Relaxed crystal structures

Sn3Te2S (P-3m1), relaxed in r2SCAN+rVV10:
{"group": "P-3m1", "cell": {"a": 4.352, "c": 10.594}, "sites": [["Sn", "1a", 0, 0, 0], ["Sn", "2d", "1/3", "2/3", 0.357], ["Te", "2d", "1/3", "2/3", 0.8212], ["S", "1b", 0, 0, 0.5]]}

SiSe (Fm-3m), relaxed in r2SCAN+rVV10:
{"group": "Fm-3m", "cell": {"a": 5.424}, "sites": [["Si", "4a", 0, 0, 0], ["Se", "4b", 0.5, 0.5, 0.5]]}
